Relaxed structures from a DFT study of Pt at the coincidence interface of Cu(111) with N-terminated TiN(111)

They can include metastable forms and reference structures, such as a clean host or a free molecule. Learned potentials proposed many of the starting structures, and made any amorphous part.

A slab (Cu84N36PtTi27), relaxed in r2SCAN with the first 30 atoms held:
148
Lattice="7.5849 4.3791 0 -7.5849 4.3791 0 0 0 34.14" pbc="T T F"
Ti -0.851 1.46 12.562
Ti -3.37 2.925 12.562
Ti 1.687 2.925 12.562
Ti -5.908 4.39 12.562
Ti -0.851 4.39 12.562
Ti 4.206 4.39 12.562
Ti -3.38 5.839 12.562
Ti 1.677 5.839 12.562
Ti -0.842 7.304 12.562
N -5.062 2.925 13.506
N -0.005 2.925 13.506
N 5.052 2.925 13.506
N -0.005 0.006 13.638
N -2.534 1.465 13.649
N 2.523 1.465 13.649
N -2.534 4.385 13.638
N 2.523 4.385 13.638
N -0.005 5.844 13.649
Cu -1.256 0.756 15.253
Cu -2.558 2.927 15.253
Cu 2.499 2.927 15.253
Cu -6.316 5.093 15.253
Cu -3.784 5.134 15.253
Cu -1.259 5.093 15.253
Cu 1.273 5.135 15.253
Cu 3.798 5.093 15.253
Cu -0.029 7.306 15.253
Cu -5.062 2.925 15.401
Cu -0.005 2.925 15.401
Cu 5.052 2.925 15.401
Pt -0.063 1.465 5.059
N 0.003 0.032 6.418
N 0.003 2.9 6.417
N 2.527 1.465 6.546
N -5.07 2.936 6.491
N 5.059 2.938 6.503
N -2.526 4.372 6.502
N 2.515 4.374 6.49
N -0.001 5.845 6.485
N 5.025 5.844 6.526
Ti 3.379 2.936 7.342
Ti -4.206 4.374 7.342
Ti 0.844 4.388 7.31
Ti -1.683 5.844 7.323
Ti 3.333 5.844 7.335
Ti 0.845 7.3 7.311
Ti -1.729 2.925 7.358
Ti 5.856 4.385 7.36
Ti 0.917 1.466 7.472
N -0.846 1.465 8.833
N -3.377 2.925 8.824
N 1.677 2.923 8.822
N -5.909 4.388 8.822
N -0.843 4.374 8.81
N 4.206 4.386 8.824
N -3.37 5.844 8.839
N 1.673 5.844 8.801
N -0.841 7.315 8.81
Ti -2.532 1.465 10.012
Ti 2.535 1.464 10.027
Ti -5.064 2.926 9.999
Ti -0.012 2.925 10.013
Ti 5.057 2.92 9.998
Ti -2.527 4.388 9.997
Ti 2.521 4.382 9.998
Ti 7.573 4.382 10.012
Ti -0.006 5.844 9.99
N 0.839 1.465 11.241
N -1.692 2.925 11.239
N 3.367 2.927 11.239
N -4.218 4.381 11.239
N 0.838 4.386 11.234
N 5.893 4.383 11.239
N -1.69 5.844 11.237
N 3.365 5.844 11.233
N 0.839 7.301 11.234
Cu -0.005 0.006 17.307
Cu -2.533 4.385 17.307
Cu 2.523 4.385 17.307
Cu -1.282 2.196 17.353
Cu 1.265 2.184 17.354
Cu 3.775 2.196 17.353
Cu -5.054 4.396 17.353
Cu 0.002 4.396 17.353
Cu 5.059 4.396 17.353
Cu -1.263 6.564 17.354
Cu 1.247 6.575 17.353
Cu 3.793 6.564 17.354
Cu -2.534 1.466 19.422
Cu -0.007 1.461 19.408
Cu 2.523 1.466 19.422
Cu -6.329 3.658 19.407
Cu -3.793 3.656 19.408
Cu -1.273 3.658 19.407
Cu 1.264 3.656 19.408
Cu 3.784 3.658 19.408
Cu 6.32 3.656 19.407
Cu -2.535 5.84 19.408
Cu -0.006 5.845 19.422
Cu 2.521 5.84 19.408
Cu -1.267 0.736 21.479
Cu 1.259 0.736 21.48
Cu -5.06 2.926 21.471
Cu -2.532 2.927 21.479
Cu -0.004 2.926 21.47
Cu 2.524 2.927 21.479
Cu 5.053 2.926 21.47
Cu -3.796 5.115 21.479
Cu -1.269 5.115 21.48
Cu 1.261 5.115 21.479
Cu 3.787 5.115 21.48
Cu -0.004 7.306 21.479
Cu -0.005 0.006 23.543
Cu -3.797 2.196 23.542
Cu -1.268 2.196 23.542
Cu 1.259 2.196 23.542
Cu 3.789 2.196 23.542
Cu -5.061 4.385 23.542
Cu -2.533 4.385 23.543
Cu -0.004 4.385 23.542
Cu 2.524 4.385 23.543
Cu 5.052 4.385 23.542
Cu -1.269 6.575 23.542
Cu 1.261 6.576 23.542
Cu -2.53 1.468 25.601
Cu -0.002 1.467 25.602
Cu 2.527 1.468 25.601
Cu -6.322 3.657 25.602
Cu -3.794 3.657 25.602
Cu -1.266 3.657 25.602
Cu 1.262 3.657 25.602
Cu 3.791 3.657 25.602
Cu 6.319 3.657 25.602
Cu -2.53 5.847 25.602
Cu -0.002 5.847 25.601
Cu 2.527 5.847 25.602
Cu -1.268 0.737 27.643
Cu 1.261 0.737 27.643
Cu -5.06 2.926 27.643
Cu -2.532 2.926 27.643
Cu -0.003 2.926 27.643
Cu 2.525 2.926 27.643
Cu 5.053 2.926 27.643
Cu -3.796 5.116 27.643
Cu -1.268 5.116 27.643
Cu 1.261 5.116 27.643
Cu 3.789 5.116 27.643
Cu -0.003 7.306 27.643

A slab (Cu84N36PtTi27), relaxed in r2SCAN with the first 30 atoms held:
148
Lattice="7.5849 4.3791 0 -7.5849 4.3791 0 0 0 34.14" pbc="T T F"
Ti -0.851 1.46 12.562
Ti -3.37 2.925 12.562
Ti 1.687 2.925 12.562
Ti -5.908 4.39 12.562
Ti -0.851 4.39 12.562
Ti 4.206 4.39 12.562
Ti -3.38 5.839 12.562
Ti 1.677 5.839 12.562
Ti -0.842 7.304 12.562
N -5.062 2.925 13.506
N -0.005 2.925 13.506
N 5.052 2.925 13.506
N -0.005 0.006 13.638
N -2.534 1.465 13.649
N 2.523 1.465 13.649
N -2.534 4.385 13.638
N 2.523 4.385 13.638
N -0.005 5.844 13.649
Cu -1.256 0.756 15.253
Cu -2.558 2.927 15.253
Cu 2.499 2.927 15.253
Cu -6.316 5.093 15.253
Cu -3.784 5.134 15.253
Cu -1.259 5.093 15.253
Cu 1.273 5.135 15.253
Cu 3.798 5.093 15.253
Cu -0.029 7.306 15.253
Cu -5.062 2.925 15.401
Cu -0.005 2.925 15.401
Cu 5.052 2.925 15.401
Pt 1.679 2.923 5.342
N -0.066 2.925 6.44
N 2.553 4.436 6.439
N -5.032 5.792 6.44
N 0 0.015 6.506
N 5.04 2.925 6.506
N -2.531 4.39 6.502
N -0.001 5.835 6.506
N 5.054 5.839 6.502
N 2.516 7.304 6.502
Ti -1.71 2.924 7.333
Ti -4.21 4.368 7.333
Ti 5.89 4.392 7.33
Ti -1.695 5.837 7.331
Ti 3.374 5.86 7.333
Ti 0.846 7.304 7.33
Ti 0.816 1.43 7.369
Ti 3.407 2.925 7.369
Ti 0.816 4.42 7.369
N -0.843 1.464 8.825
N -3.376 2.925 8.827
N 1.681 2.925 8.816
N -5.908 4.391 8.825
N -0.843 4.385 8.825
N 4.205 4.38 8.825
N -3.38 5.849 8.825
N 1.677 5.838 8.824
N -0.847 7.304 8.839
Ti -0.005 0.004 9.998
Ti -2.534 1.465 10.002
Ti 2.522 1.467 10.007
Ti -5.06 2.924 10.002
Ti -0.002 2.924 10.007
Ti 5.052 2.924 10
Ti -2.534 4.382 10.002
Ti 2.522 4.381 10.006
Ti -0.005 5.844 9.999
N 0.838 1.464 11.237
N -1.69 2.924 11.236
N 3.367 2.924 11.237
N -4.219 4.384 11.236
N 0.837 4.384 11.237
N 5.895 4.383 11.238
N -1.69 5.845 11.238
N 3.366 5.844 11.236
N 0.837 7.303 11.237
Cu -0.003 0.006 17.308
Cu -2.531 4.385 17.307
Cu 2.525 4.385 17.307
Cu -1.28 2.196 17.354
Cu 1.267 2.185 17.354
Cu 3.777 2.196 17.353
Cu -5.052 4.396 17.353
Cu 0.004 4.396 17.353
Cu 5.061 4.396 17.353
Cu -1.261 6.564 17.354
Cu 1.249 6.575 17.354
Cu 3.795 6.564 17.354
Cu -2.53 1.466 19.422
Cu -0.003 1.462 19.408
Cu 2.527 1.466 19.422
Cu -6.325 3.659 19.408
Cu -3.789 3.657 19.408
Cu -1.268 3.659 19.408
Cu 1.268 3.657 19.407
Cu 3.788 3.659 19.408
Cu 6.324 3.657 19.408
Cu -2.531 5.841 19.408
Cu -0.001 5.846 19.423
Cu 2.526 5.841 19.408
Cu -1.261 0.737 21.479
Cu 1.265 0.737 21.48
Cu -5.054 2.927 21.471
Cu -2.526 2.928 21.479
Cu 0.003 2.927 21.471
Cu 2.531 2.928 21.479
Cu 5.059 2.927 21.471
Cu -3.789 5.116 21.479
Cu -1.263 5.116 21.48
Cu 1.267 5.116 21.479
Cu 3.794 5.116 21.48
Cu 0.002 7.307 21.479
Cu 0.003 0.008 23.543
Cu -3.789 2.198 23.542
Cu -1.26 2.198 23.542
Cu 1.267 2.198 23.542
Cu 3.797 2.198 23.542
Cu -5.053 4.387 23.542
Cu -2.525 4.387 23.543
Cu 0.004 4.387 23.542
Cu 2.532 4.387 23.544
Cu 5.06 4.386 23.542
Cu -1.261 6.577 23.542
Cu 1.269 6.577 23.542
Cu -2.521 1.47 25.601
Cu 0.007 1.469 25.602
Cu 2.536 1.47 25.601
Cu -6.313 3.659 25.602
Cu -3.785 3.659 25.602
Cu -1.257 3.659 25.602
Cu 1.271 3.659 25.602
Cu 3.8 3.659 25.602
Cu 6.328 3.659 25.602
Cu -2.521 5.848 25.602
Cu 0.007 5.849 25.601
Cu 2.536 5.848 25.602
Cu -1.258 0.739 27.643
Cu 1.27 0.739 27.643
Cu -5.05 2.928 27.643
Cu -2.522 2.928 27.643
Cu 0.006 2.928 27.643
Cu 2.535 2.928 27.643
Cu 5.063 2.928 27.643
Cu -3.786 5.118 27.643
Cu -1.258 5.118 27.643
Cu 1.27 5.118 27.643
Cu 3.799 5.118 27.643
Cu 0.006 7.307 27.643

A slab (Cu84N36PtTi27), relaxed in r2SCAN with the first 30 atoms held:
148
Lattice="7.5849 4.3791 0 -7.5849 4.3791 0 0 0 34.14" pbc="T T F"
Ti -0.851 1.46 12.562
Ti -3.37 2.925 12.562
Ti 1.687 2.925 12.562
Ti -5.908 4.39 12.562
Ti -0.851 4.39 12.562
Ti 4.206 4.39 12.562
Ti -3.38 5.839 12.562
Ti 1.677 5.839 12.562
Ti -0.842 7.304 12.562
N -5.062 2.925 13.506
N -0.005 2.925 13.506
N 5.052 2.925 13.506
N -0.005 0.006 13.638
N -2.534 1.465 13.649
N 2.523 1.465 13.649
N -2.534 4.385 13.638
N 2.523 4.385 13.638
N -0.005 5.844 13.649
Cu -1.256 0.756 15.253
Cu -2.558 2.927 15.253
Cu 2.499 2.927 15.253
Cu -6.316 5.093 15.253
Cu -3.784 5.134 15.253
Cu -1.259 5.093 15.253
Cu 1.273 5.135 15.253
Cu 3.798 5.093 15.253
Cu -0.029 7.306 15.253
Cu -5.062 2.925 15.401
Cu -0.005 2.925 15.401
Cu 5.052 2.925 15.401
Pt -4.214 4.4 3.3
Ti -4.219 4.387 5.585
N 2.501 1.505 6.364
N -2.489 4.386 6.363
N 2.501 7.266 6.362
N -0.011 2.915 6.533
N 5.056 2.934 6.514
N 2.535 4.386 6.533
N 7.57 4.386 6.514
N 5.056 5.837 6.514
N -0.011 5.856 6.534
Ti 0.885 1.446 7.289
Ti 3.36 2.874 7.289
Ti -1.733 2.957 7.288
Ti 0.837 4.386 7.33
Ti -1.733 5.814 7.289
Ti 3.36 5.898 7.288
Ti 0.886 7.326 7.288
Ti 5.894 4.385 7.35
N 1.69 2.91 8.829
N -0.866 4.385 8.829
N 1.689 5.86 8.829
N -0.852 1.459 8.872
N -3.352 2.884 8.9
N -5.952 4.385 8.9
N 4.215 4.385 8.872
N -3.353 5.885 8.9
N -0.851 7.31 8.872
Ti -5.049 2.944 9.934
Ti -2.557 4.384 9.932
Ti -5.049 5.822 9.932
Ti -0.005 0.005 10
Ti -2.532 1.464 10
Ti -0.009 2.916 9.994
Ti 5.052 2.925 10
Ti 2.534 4.384 9.993
Ti -0.01 5.853 9.994
N 0.841 1.47 11.238
N -1.687 2.93 11.237
N 3.36 2.925 11.238
N -4.219 4.384 11.223
N 0.838 4.384 11.226
N -1.687 5.839 11.238
N 3.36 5.843 11.237
N 0.84 7.298 11.237
N 5.895 4.385 11.26
Cu -0.005 0.006 17.308
Cu -2.533 4.385 17.308
Cu 2.523 4.385 17.308
Cu -1.282 2.196 17.353
Cu 1.265 2.185 17.353
Cu 3.775 2.196 17.353
Cu -5.055 4.396 17.353
Cu 0.002 4.396 17.353
Cu 5.059 4.396 17.353
Cu -1.263 6.564 17.354
Cu 1.247 6.575 17.353
Cu 3.793 6.564 17.353
Cu -2.534 1.466 19.423
Cu -0.007 1.461 19.408
Cu 2.522 1.466 19.422
Cu -6.329 3.658 19.408
Cu -3.793 3.657 19.408
Cu -1.273 3.658 19.408
Cu 1.263 3.657 19.408
Cu 3.784 3.658 19.408
Cu 6.32 3.657 19.408
Cu -2.535 5.84 19.408
Cu -0.006 5.845 19.423
Cu 2.522 5.84 19.408
Cu -1.267 0.737 21.48
Cu 1.259 0.736 21.48
Cu -5.06 2.927 21.471
Cu -2.532 2.927 21.479
Cu -0.004 2.927 21.471
Cu 2.524 2.927 21.479
Cu 5.053 2.927 21.471
Cu -3.796 5.116 21.479
Cu -1.269 5.116 21.48
Cu 1.261 5.116 21.479
Cu 3.787 5.115 21.48
Cu -0.004 7.307 21.479
Cu -0.005 0.007 23.544
Cu -3.797 2.197 23.542
Cu -1.268 2.197 23.542
Cu 1.259 2.197 23.542
Cu 3.789 2.197 23.542
Cu -5.061 4.386 23.542
Cu -2.533 4.386 23.544
Cu -0.004 4.386 23.542
Cu 2.523 4.386 23.544
Cu 5.052 4.386 23.542
Cu -1.269 6.576 23.542
Cu 1.26 6.576 23.542
Cu -2.53 1.469 25.601
Cu -0.002 1.468 25.602
Cu 2.527 1.469 25.601
Cu -6.323 3.658 25.603
Cu -3.794 3.658 25.602
Cu -1.266 3.658 25.602
Cu 1.262 3.658 25.602
Cu 3.791 3.658 25.602
Cu 6.319 3.658 25.602
Cu -2.53 5.847 25.602
Cu -0.002 5.848 25.601
Cu 2.526 5.848 25.602
Cu -1.268 0.738 27.643
Cu 1.261 0.738 27.643
Cu -5.06 2.927 27.644
Cu -2.532 2.927 27.643
Cu -0.003 2.927 27.643
Cu 2.525 2.927 27.643
Cu 5.053 2.927 27.643
Cu -3.796 5.117 27.643
Cu -1.268 5.117 27.643
Cu 1.26 5.117 27.643
Cu 3.789 5.117 27.643
Cu -0.004 7.306 27.643

A slab (Cu84N36PtTi27, net moment 1.2 μB), relaxed in r2SCAN with the first 30 atoms held:
148
Lattice="7.5849 4.3791 0 -7.5849 4.3791 0 0 0 34.14" pbc="T T F"
Ti -0.851 1.46 12.562
Ti -3.37 2.925 12.562
Ti 1.687 2.925 12.562
Ti -5.908 4.39 12.562
Ti -0.851 4.39 12.562
Ti 4.206 4.39 12.562
Ti -3.38 5.839 12.562
Ti 1.677 5.839 12.562
Ti -0.842 7.304 12.562
N -5.062 2.925 13.506
N -0.005 2.925 13.506
N 5.052 2.925 13.506
N -0.005 0.006 13.638
N -2.534 1.465 13.649
N 2.523 1.465 13.649
N -2.534 4.385 13.638
N 2.523 4.385 13.638
N -0.005 5.844 13.649
Cu -1.256 0.756 15.253
Cu -2.558 2.927 15.253
Cu 2.499 2.927 15.253
Cu -6.316 5.093 15.253
Cu -3.784 5.134 15.253
Cu -1.259 5.093 15.253
Cu 1.273 5.135 15.253
Cu 3.798 5.093 15.253
Cu -0.029 7.306 15.253
Cu -5.062 2.925 15.401
Cu -0.005 2.925 15.401
Cu 5.052 2.925 15.401
Pt 1.68 2.925 5.309
N -0.047 2.925 6.443
N 2.544 4.421 6.444
N -5.041 5.808 6.444
N 0.002 0.018 6.508
N -2.532 1.462 6.5
N -5.065 2.925 6.501
N 5.037 2.925 6.508
N -2.532 4.388 6.5
N 0.002 5.832 6.508
Ti -1.707 2.925 7.334
Ti -4.211 4.37 7.334
Ti 5.89 4.392 7.334
Ti -1.695 5.837 7.335
Ti 3.374 5.859 7.334
Ti 0.846 7.304 7.335
Ti 0.814 1.425 7.388
Ti 3.412 2.925 7.387
Ti 0.814 4.425 7.387
N -0.843 1.465 8.819
N -3.375 2.925 8.814
N 1.681 2.925 8.818
N -5.908 4.391 8.819
N -0.842 4.385 8.819
N 4.205 4.38 8.819
N -3.38 5.849 8.819
N 1.677 5.838 8.819
N -0.847 7.304 8.834
Ti -2.533 1.464 10.003
Ti 2.522 1.467 10.012
Ti -5.061 2.924 10.004
Ti -0.002 2.924 10.012
Ti 5.055 2.924 10.006
Ti -2.533 4.384 10.002
Ti 2.522 4.381 10.011
Ti 7.579 4.381 10.004
Ti -0.006 5.846 10.005
N 0.838 1.464 11.238
N -1.691 2.924 11.235
N 3.367 2.924 11.238
N -4.218 4.383 11.235
N 0.837 4.384 11.238
N 5.894 4.384 11.238
N -1.69 5.844 11.239
N 3.367 5.845 11.235
N 0.838 7.303 11.238
Cu -0.005 0.006 17.307
Cu -2.533 4.385 17.307
Cu 2.524 4.385 17.307
Cu -1.281 2.196 17.353
Cu 1.265 2.184 17.354
Cu 3.775 2.196 17.353
Cu -5.054 4.396 17.353
Cu 0.003 4.396 17.353
Cu 5.059 4.396 17.353
Cu -1.263 6.563 17.354
Cu 1.247 6.575 17.354
Cu 3.793 6.564 17.354
Cu -2.533 1.466 19.422
Cu -0.006 1.461 19.408
Cu 2.523 1.466 19.422
Cu -6.329 3.658 19.407
Cu -3.792 3.657 19.408
Cu -1.272 3.658 19.407
Cu 1.264 3.656 19.407
Cu 3.784 3.658 19.407
Cu 6.321 3.657 19.407
Cu -2.535 5.84 19.408
Cu -0.005 5.845 19.422
Cu 2.522 5.84 19.408
Cu -1.266 0.736 21.479
Cu 1.26 0.736 21.48
Cu -5.059 2.926 21.47
Cu -2.531 2.927 21.479
Cu -0.003 2.926 21.47
Cu 2.526 2.927 21.479
Cu 5.054 2.926 21.47
Cu -3.795 5.115 21.479
Cu -1.268 5.115 21.48
Cu 1.262 5.115 21.479
Cu 3.788 5.115 21.48
Cu -0.003 7.306 21.479
Cu -0.003 0.006 23.543
Cu -3.796 2.196 23.542
Cu -1.266 2.197 23.542
Cu 1.261 2.196 23.542
Cu 3.79 2.197 23.542
Cu -5.059 4.385 23.542
Cu -2.532 4.385 23.543
Cu -0.003 4.385 23.542
Cu 2.525 4.386 23.543
Cu 5.054 4.385 23.542
Cu -1.268 6.576 23.542
Cu 1.262 6.576 23.542
Cu -2.528 1.468 25.601
Cu 0 1.468 25.602
Cu 2.528 1.468 25.601
Cu -6.321 3.657 25.602
Cu -3.793 3.657 25.602
Cu -1.264 3.657 25.602
Cu 1.264 3.657 25.602
Cu 3.792 3.657 25.602
Cu 6.32 3.657 25.602
Cu -2.528 5.847 25.602
Cu 0 5.847 25.601
Cu 2.528 5.847 25.602
Cu -1.266 0.737 27.643
Cu 1.262 0.737 27.643
Cu -5.058 2.927 27.643
Cu -2.53 2.927 27.643
Cu -0.002 2.927 27.643
Cu 2.527 2.927 27.643
Cu 5.055 2.927 27.643
Cu -3.794 5.116 27.643
Cu -1.266 5.116 27.643
Cu 1.262 5.116 27.643
Cu 3.791 5.116 27.643
Cu -0.002 7.306 27.643
